Relaxed surfaces of ZrNiGa (P-62m)

Miller indices refer to the conventional cell with roughly a = 6.8 Å, c = 3.4 Å. A slab's termination, or an adsorbate's site, needn't be the most stable one. Unless it was free, the lattice is the bulk crystal's, which may come from another functional.

A (11-21) slab (15 Ga, 15 Ni and 15 Zr atoms), relaxed in PBEsol with the first 13 atoms held:
45
Lattice="7.6175 0 0 -1.5046 7.4674 0 0 0 25.8565" pbc="T T F"
Ni 5.345 0.326 11.119
Ni -0.737 5.304 11.119
Ni 3.072 3.753 12.325
Ga 1.516 1.852 12.369
Zr 5.835 7.128 12.791
Ga 5.416 4.205 12.906
Ga 3.052 6.14 12.906
Zr 4.299 1.498 13.298
Zr 0.619 4.51 13.298
Ni 6.881 2.202 13.531
Ni 0.8 7.18 13.531
Ni 4.608 5.629 14.738
Ga 3.052 3.729 14.782
Ga 4.673 5.709 7.654
Ni 0.125 0.153 7.798
Ga 2.508 0.443 7.925
Ga -0.061 2.547 7.925
Zr 2.767 3.38 8.041
Zr 5.213 0.818 8.482
Zr -0.228 5.272 8.482
Ni 5.356 3.513 8.725
Ni 2.386 5.944 8.725
Ni 1.479 1.807 9.831
Ga 6.063 7.406 10.068
Zr 4.262 5.206 10.413
Ga 3.828 2.307 10.48
Ga 1.505 4.208 10.48
Zr 6.692 2.622 10.869
Zr 1.248 7.078 10.869
Zr 1.253 1.53 15.229
Ga 6.098 0.549 15.292
Ga -0.666 6.086 15.292
Zr 5.852 3.378 15.728
Zr 2.156 6.404 15.728
Ni 3.845 1.588 15.957
Ni 0.797 4.083 15.957
Ni 0.035 0.043 17.116
Zr 2.873 3.51 17.509
Ga 4.644 5.673 17.485
Ga 2.306 0.61 17.85
Ga 0.142 2.381 17.85
Zr 5.199 0.845 17.993
Zr -0.199 5.263 17.993
Ni 5.513 3.441 18.182
Ni 2.284 6.084 18.182

A (21-30) slab (15 Ga, 15 Ni and 15 Zr atoms), relaxed in PBEsol with the first 14 atoms held:
45
Lattice="3.4207 0 0 0 18.0076 0 0 0 25.3967" pbc="T T F"
Zr 0 9.501 10.783
Ni 0 0 11.213
Ni 1.71 14.149 11.956
Zr 0 2.594 12.112
Ga 1.71 7.764 12.287
Ni 1.71 10.29 12.698
Ga 1.71 0.333 12.945
Ga 1.71 4.765 12.864
Zr 0 12.344 12.973
Zr 0 15.932 13.01
Ni 0 6.431 13.441
Ni 1.71 2.573 14.184
Zr 0 9.025 14.34
Ga 1.71 14.196 14.514
Ni 1.71 1.268 7.633
Zr 0 7.72 7.905
Ga 1.71 12.952 7.957
Ga 1.71 9.924 8.254
Ni 1.71 15.44 8.335
Ga 1.71 5.426 8.43
Zr 0 17.501 8.512
Zr 0 3.058 8.581
Ni 0 11.524 8.934
Ni 1.71 7.681 9.749
Zr 0 14.216 9.837
Ga 1.71 1.331 10.094
Ni 1.71 3.839 10.452
Ga 1.71 16.368 10.649
Ga 1.71 11.907 10.69
Zr 0 5.881 10.765
Ni 1.71 16.685 14.929
Ga 1.71 6.779 15.109
Ga 1.71 11.174 15.073
Zr 0 0.771 15.225
Zr 0 4.349 15.274
Ni 0 12.819 15.596
Ni 1.71 9.009 16.495
Zr 0 15.366 16.558
Ga 1.71 2.687 16.863
Ni 1.71 5.203 17.035
Zr 0 7.23 17.253
Zr 0 10.809 17.352
Ga 1.71 13.131 17.395
Ga 1.71 17.483 17.39
Ni 0 1.122 17.613

A (21-31) slab (18 Ga, 18 Ni and 18 Zr atoms), relaxed in PBEsol with the first 23 atoms held:
54
Lattice="7.6175 0 0 0.0315 9.6503 0 0 0 25.9238" pbc="T T F"
Zr 4.299 5.804 10.875
Zr 1.258 7.71 10.907
Ni 3.84 8.45 10.956
Ga 1.516 4.876 11.234
Ni 1.536 2.42 11.268
Ni 6.881 6.04 11.579
Ga 3.88 3.003 11.717
Ga 7.598 0.591 11.785
Zr 6.701 3.396 12.021
Zr 5.835 8.224 12.742
Zr 2.763 0.48 12.774
Ni 5.345 1.22 12.823
Ni 3.072 4.84 13.134
Ga 3.052 7.296 13.101
Ni 0.8 8.46 13.446
Ga 5.416 5.423 13.584
Ga 1.516 3.011 13.652
Zr 0.619 5.816 13.887
Zr 7.339 0.994 14.609
Zr 4.299 2.9 14.64
Ni 6.881 3.64 14.69
Ga 4.557 0.066 14.967
Ni 4.608 7.26 15.001
Ga 6.156 9.525 7.643
Ni 6.003 7.127 7.705
Ga 4.467 5.375 8.039
Ga 0.679 7.724 8.047
Ni 4.022 1.123 8.061
Zr 3.607 8.139 8.42
Zr 2.704 3.384 9.049
Zr 7.244 5.229 9.07
Ni 2.25 6.009 9.051
Ga 7.523 2.459 9.172
Ni 0.058 0.062 9.448
Ni 5.272 3.589 9.636
Ga 2.356 0.605 9.805
Ga 6.117 7.841 9.98
Zr 5.203 1.019 10.165
Ni 2.332 1.284 15.361
Ga 3.08 5.448 15.426
Ga 6.932 7.858 15.417
Zr 2.147 8.3 15.721
Zr 1.266 3.495 16.46
Zr 5.878 5.303 16.515
Ni 0.822 6.136 16.617
Ni 6.142 0.095 16.846
Ga 6.151 2.511 16.94
Ni 3.855 3.662 17.094
Ga 0.814 0.789 17.42
Zr 3.667 1.058 17.532
Ga 4.69 7.968 17.559
Zr 2.915 5.909 18.036
Zr 7.448 7.865 18.145
Ni 2.314 8.494 18.175

A (20-21) slab (15 Ga, 15 Ni and 15 Zr atoms), relaxed in PBEsol with the first 16 atoms held:
45
Lattice="6.8062 0 0 3.4031 9.0304 0 0 0 25.479" pbc="T T F"
Zr 4.061 2.591 10.849
Ni 6.806 2.591 10.849
Ga 5.925 4.884 10.809
Ga 5.925 0.299 10.89
Ni 3.403 0.013 11.221
Zr 8.179 6.735 11.281
Ga 1.763 3.887 11.966
Zr 1.373 1.04 12.65
Ni 3.403 7.761 12.71
Ga 5.925 7.476 13.041
Ga 5.925 2.89 13.122
Zr 4.061 5.183 13.082
Ni 6.806 5.183 13.082
Zr 4.776 0.296 13.513
Ni 3.403 2.605 13.454
Ga 8.57 6.479 14.198
Ga 5.009 7.601 7.708
Zr 4.878 4.773 8.314
Ga 5.974 2.178 8.384
Ni 3.484 2.571 8.473
Ga 2.527 6.653 8.546
Ni 10.141 8.937 8.673
Zr 7.451 8.989 8.686
Ni 6.836 6.417 8.922
Zr 8.173 4.083 9.061
Ga 1.719 1.256 9.641
Ni 3.4 5.097 10.418
Zr 4.751 7.457 10.483
Zr 1.394 3.681 14.878
Ni 6.818 1.404 14.995
Ga 2.536 1.078 15.264
Ga 5.952 5.564 15.272
Ni 6.831 7.842 15.331
Zr 4.042 7.866 15.291
Ni 3.421 5.32 15.739
Zr 4.754 2.966 15.804
Ga 5.132 0.142 16.588
Ni 6.864 4.016 17.068
Zr 8.18 6.324 17.097
Zr 0.67 1.475 17.465
Ni 3.338 1.536 17.473
Ga 2.522 3.774 17.64
Ni 3.521 7.832 17.679
Ga 5.997 8.246 17.727
Zr 4.91 5.599 17.767

A (10-11) slab (12 Ga, 12 Ni and 12 Zr atoms), relaxed in PBEsol with the first 14 atoms held:
36
Lattice="6.8062 0 0 3.4031 6.815 0 0 0 26.5484" pbc="T T F"
Ga 9.328 6.353 11.225
Ni 6.806 5.974 11.445
Zr 4.061 1.717 11.938
Ni 6.806 1.717 11.938
Ni 3.403 4.275 12.431
Ga 5.925 3.896 12.651
Zr 4.776 6.476 13.131
Ga 1.763 2.575 13.417
Zr 8.179 5.49 13.703
Ga 5.925 1.255 14.184
Ni 3.403 0.876 14.403
Zr 4.061 3.434 14.896
Ni 6.806 3.434 14.896
Ni 3.403 5.992 15.39
Ga 5.215 6.035 7.702
Zr 1.412 2.095 7.983
Ga 2.583 4.699 8.315
Ni 6.905 4.333 8.572
Zr 4.114 0.013 8.995
Ni 6.779 0.06 8.993
Ga 5.843 2.235 9.49
Ni 3.36 2.563 9.521
Zr 4.762 4.721 10.171
Ga 1.77 0.816 10.471
Zr 8.139 3.772 10.757
Ga 5.942 5.631 15.599
Zr 1.34 1.4 16.057
Ga 8.583 4.352 16.354
Zr 4.787 0.429 16.707
Ga 5.815 2.994 17.34
Ni 3.351 2.616 17.36
Zr 4.103 5.199 17.775
Ni 6.837 5.156 17.836
Ni 6.972 0.957 18.21
Ga 2.579 0.458 18.533
Zr 8.174 3.118 18.804

A (21-31) slab (36 Ga, 36 Ni and 36 Zr atoms), relaxed in PBEsol with the first 42 atoms held:
108
Lattice="7.6175 0 0 0.0629 19.3006 0 0 0 26.2821" pbc="T T F"
Zr 4.299 5.804 11.234
Zr 4.33 15.454 11.234
Zr 1.258 7.71 11.265
Ni 3.84 8.45 11.315
Zr 1.289 17.36 11.265
Ni 3.872 18.101 11.315
Ni 1.536 2.42 11.626
Ga 1.516 4.876 11.592
Ni 1.568 12.07 11.626
Ga 1.548 14.527 11.592
Ni 6.881 6.04 11.937
Ni 6.912 15.69 11.937
Ga 7.598 0.591 12.143
Ga 3.88 3.003 12.076
Ga 7.629 10.241 12.143
Ga 3.911 12.653 12.076
Zr 6.701 3.396 12.379
Zr 6.732 13.046 12.379
Zr 2.763 0.48 13.132
Zr 5.835 8.224 13.101
Zr 2.794 10.13 13.132
Zr 5.866 17.874 13.101
Ni 5.345 1.22 13.182
Ni 5.376 10.87 13.182
Ni 3.072 4.84 13.493
Ga 3.052 7.296 13.459
Ni 3.104 14.49 13.493
Ga 3.084 16.947 13.459
Ni 0.8 8.46 13.804
Ni 0.831 18.11 13.804
Ga 5.416 5.423 13.942
Ga 5.447 15.073 13.942
Ga 1.516 3.011 14.01
Ga 1.548 12.661 14.01
Zr 0.619 5.816 14.246
Zr 0.651 15.466 14.246
Zr 7.339 0.994 14.967
Zr 4.299 2.9 14.999
Ni 6.881 3.64 15.048
Zr 7.371 10.644 14.967
Zr 4.33 12.55 14.999
Ni 6.912 13.29 15.048
Ga 5.909 0.036 7.535
Zr 1.114 0.825 7.635
Zr 5.872 2.77 7.706
Ni 0.765 3.495 7.74
Ni 6.005 7.046 8.023
Ga 6.179 9.451 8.008
Ni 6.258 17.07 8.135
Ga 1.009 17.303 8.166
Ni 3.758 1.217 8.274
Ga 4.436 5.307 8.333
Ga 0.673 7.755 8.411
Ni 4.063 10.715 8.393
Ga 4.72 15.199 8.444
Zr 3.699 17.897 8.636
Zr 3.617 8.093 8.807
Ni 2.221 5.958 9.35
Zr 2.72 3.344 9.393
Zr 7.26 5.23 9.382
Zr 2.851 13.086 9.398
Zr 7.431 14.947 9.413
Ni 2.429 15.702 9.449
Ga 7.628 12.161 9.531
Ni 7.567 19.164 9.649
Ga 7.598 2.328 9.817
Ni 0.103 9.749 9.817
Ni 5.321 3.535 10.048
Ni 5.395 13.323 10.022
Ga 2.246 0.548 10.222
Ga 2.411 10.275 10.15
Ga 6.124 7.832 10.319
Ga 6.095 17.448 10.388
Zr 5.121 0.925 10.503
Zr 5.26 10.699 10.487
Ga 4.557 0.048 15.31
Ga 4.615 9.716 15.301
Ni 4.608 16.873 15.338
Ni 4.624 7.281 15.407
Ni 2.313 1.238 15.633
Ni 2.368 10.884 15.684
Ga 3.086 5.445 15.78
Ga 6.96 7.846 15.767
Ga 6.946 17.503 15.891
Zr 2.165 8.276 16.087
Ga 3.109 15.164 16.12
Zr 2.114 17.91 16.117
Zr 1.373 13.08 16.725
Ni 0.77 15.653 16.69
Zr 1.272 3.457 16.837
Zr 5.884 14.938 16.797
Zr 5.891 5.319 16.871
Ni 0.824 6.099 16.955
Ni 6.239 0.191 17.166
Ni 6.198 9.696 17.191
Ga 6.143 2.56 17.306
Ga 6.25 12.125 17.305
Ni 3.994 13.196 17.376
Ni 3.882 3.703 17.457
Ga 4.67 17.789 17.589
Ga 0.858 0.752 17.785
Zr 3.615 1.16 17.78
Ga 0.881 10.42 17.767
Zr 3.755 10.628 17.856
Ga 4.726 7.925 17.968
Zr 2.914 5.899 18.397
Zr 7.492 7.837 18.507
Ni 2.349 8.49 18.55
